Relaxed surfaces of SbILa4O4 (P2/m)

Miller indices refer to the conventional cell with roughly a = 7.2 Å, b = 4.2 Å, c = 7.7 Å, beta = 90.3°. A slab's termination, or an adsorbate's site, needn't be the most stable one. Unless it was free, the lattice is the bulk crystal's, which may come from another functional.

A (100) slab (4 I, 16 La, 16 O and 4 Sb atoms), relaxed in r2SCAN+D4:
40
Lattice="7.6263 0 0 0 8.2905 0 0 0 30.0011" pbc="T T F"
I 1.397 2.073 6.78
La 2.416 0.064 9.212
La 2.416 4.082 9.212
O 4.613 0.011 9.39
O 4.613 4.134 9.39
O 2.859 6.218 10.193
O 2.895 2.073 10.294
La 5.38 2.073 10.273
La 5.327 6.218 10.277
Sb 0.027 4.151 11.346
Sb 0.027 8.284 11.346
La 2.216 6.218 12.53
La 2.221 2.073 12.59
O 4.643 6.218 12.624
O 4.664 2.073 12.655
La 5.214 0.001 13.726
La 5.214 4.144 13.726
O 2.872 0.002 13.881
O 2.872 4.143 13.881
I 0.01 2.073 15.014
I 0.027 6.218 14.987
O 4.791 4.147 16.12
O 4.791 8.289 16.12
La 2.45 4.147 16.275
La 2.45 8.289 16.275
O 2.999 6.218 17.346
O 3.02 2.073 17.377
La 5.442 6.218 17.411
La 5.448 2.073 17.471
Sb 0.009 0.006 18.655
Sb 0.009 4.139 18.655
La 2.336 2.073 19.724
La 2.284 6.218 19.728
O 4.768 6.218 19.707
O 4.804 2.073 19.808
O 3.05 4.156 20.611
O 3.05 8.28 20.611
La 5.247 4.209 20.789
La 5.247 8.227 20.789
I 6.267 6.218 23.221

A (100) slab (2 I, 8 La, 8 O and 2 Sb atoms), relaxed in r2SCAN+D4 with the first 7 atoms held:
20
Lattice="4.1453 0 0 0 7.6263 0 0 0 28.856" pbc="T T F"
La 0 5.223 12.599
O 0 2.879 12.71
I 2.073 0.018 13.855
O 0 4.785 15.001
La 0 2.44 15.111
O 2.073 3.009 16.22
La 2.073 5.434 16.322
La 0 2.443 8.091
O 0 4.622 8.241
O 2.073 2.885 9.073
La 2.073 5.368 9.155
Sb 0 0.043 10.161
La 2.073 2.23 11.439
O 2.073 4.662 11.483
Sb 0 0.097 17.413
O 2.073 4.861 18.582
La 2.073 2.394 18.753
O 0 3.17 19.534
La 0 5.422 19.692
I 2.073 7.414 21.377

A (11-1) slab (4 I, 16 La, 16 O and 4 Sb atoms), relaxed in r2SCAN+D4:
40
Lattice="8.2913 0 0 -2.1064 8.4206 0 0 0 27.2384" pbc="T T F"
O 2.04 4.822 8.107
I 4.154 0.035 8.342
O 6.23 4.684 8.292
Sb 0.022 0.017 8.476
La 4.193 5.713 8.689
La -0.076 5.809 8.682
La 2.004 2.701 8.881
La 6.292 2.521 9.086
O 4.045 3.536 9.768
O 0.075 3.64 9.84
O 4.104 6.243 11.061
O 0.022 6.342 11.06
La 6.127 7.396 11.759
La 2.114 7.256 11.933
I 2.08 1.494 11.97
Sb 6.222 1.509 12.031
La -0.056 4.201 12.108
La 4.19 4.074 12.156
O 2.029 5.135 12.933
O 6.221 5.253 12.923
O 2.038 7.734 14.316
O 6.23 7.853 14.305
La 2.13 0.366 15.13
La 6.175 0.492 15.082
Sb 4.143 3.058 15.208
I -0.006 3.072 15.269
La 6.145 5.731 15.306
La 2.132 5.591 15.479
O -0.054 6.645 16.178
O 4.155 6.744 16.177
O 1.999 0.926 17.398
O 6.32 1.03 17.47
La 4.073 2.046 18.153
La 0.07 1.865 18.358
La 4.066 7.275 18.55
La 0.043 7.179 18.556
Sb 2.052 4.55 18.762
I 6.212 4.532 18.896
O 2.029 8.303 18.947
O 6.219 8.165 19.131

A (201) slab (4 I, 16 La, 16 O and 4 Sb atoms), relaxed in r2SCAN+D4:
40
Lattice="4.1453 0 0 0 16.8917 0 0 0 27.3448" pbc="T T F"
O 0 3.273 8.233
O 2.073 11.596 8.243
I 2.073 15.353 8.23
La 2.073 4.396 8.722
Sb 0 6.951 8.688
La 0 12.489 8.786
La 0 1.231 9.047
La 2.073 9.356 9.028
O 2.073 2.099 9.788
O 0 10.501 9.97
O 0 13.238 11.048
O 2.073 4.739 11.179
La 0 5.717 11.903
La 2.073 14.378 11.924
Sb 0 16.865 12.005
La 2.073 2.526 12.141
I 2.073 8.438 12.088
La 0 11.164 12.245
O 0 3.645 13.041
O 2.073 12.173 12.971
O 0 6.344 14.303
O 2.073 14.708 14.374
La 0 15.716 15.1
La 2.073 7.463 15.204
I 2.073 1.551 15.257
Sb 0 10.016 15.34
La 0 4.272 15.441
La 2.073 12.502 15.421
O 2.073 5.25 16.165
O 0 13.643 16.297
O 0 16.38 17.375
O 2.073 7.89 17.557
La 2.073 0.632 18.317
La 0 8.758 18.297
La 2.073 5.592 18.622
La 0 14.392 18.559
Sb 0 3.038 18.656
O 0 6.716 19.111
I 2.073 11.528 19.115
O 2.073 15.284 19.102

A (101) slab (6 I, 24 La, 24 O and 6 Sb atoms), relaxed in r2SCAN+D4:
60
Lattice="8.2905 0 0 0 10.5017 0 0 0 31.2836" pbc="T T F"
I 6.218 7.635 7.463
O 2.073 4.322 8.416
O 6.218 4.121 8.455
La 4.199 5.245 8.675
La 8.237 5.245 8.675
La 6.218 2.329 9.91
La 2.073 2.417 9.881
Sb 0.03 10.452 10.307
Sb 4.115 10.452 10.307
O 0.007 3.702 10.41
O 4.138 3.702 10.41
O 0.038 6.664 10.549
O 4.107 6.664 10.549
La 6.218 8.109 10.974
La 2.073 8.114 11.107
La 0.001 5.114 12.349
La 4.144 5.114 12.349
O 2.073 6.284 12.729
O 6.218 6.293 12.672
I 2.073 2.461 13.091
I 6.218 2.461 13.094
O 2.073 9.162 13.312
O 6.218 9.176 13.307
La 4.153 10.331 13.742
La 8.283 10.331 13.742
La 2.073 7.351 14.92
La 6.218 7.362 14.892
O 4.147 8.715 15.433
O 8.288 8.715 15.433
Sb 0 4.937 15.642
Sb 4.145 4.937 15.642
O 0.002 1.159 15.851
O 4.143 1.159 15.851
La 2.073 2.511 16.391
La 6.218 2.522 16.364
La 0.008 10.044 17.542
La 4.137 10.044 17.542
O 2.073 0.697 17.977
O 6.218 0.711 17.972
I 2.073 7.412 18.189
I 6.218 7.412 18.193
O 2.073 3.58 18.611
O 6.218 3.589 18.555
La 4.147 4.76 18.935
La 8.289 4.76 18.935
La 6.218 1.759 20.177
La 2.073 1.765 20.309
O 4.183 3.209 20.735
O 8.253 3.209 20.735
O 4.153 6.171 20.874
O 8.283 6.171 20.874
Sb 4.175 9.923 20.977
Sb 8.261 9.923 20.977
La 2.073 7.544 21.373
La 6.218 7.456 21.403
La 0.054 4.628 22.609
La 4.091 4.628 22.609
O 2.073 5.752 22.829
O 6.218 5.551 22.868
I 2.073 2.238 23.82
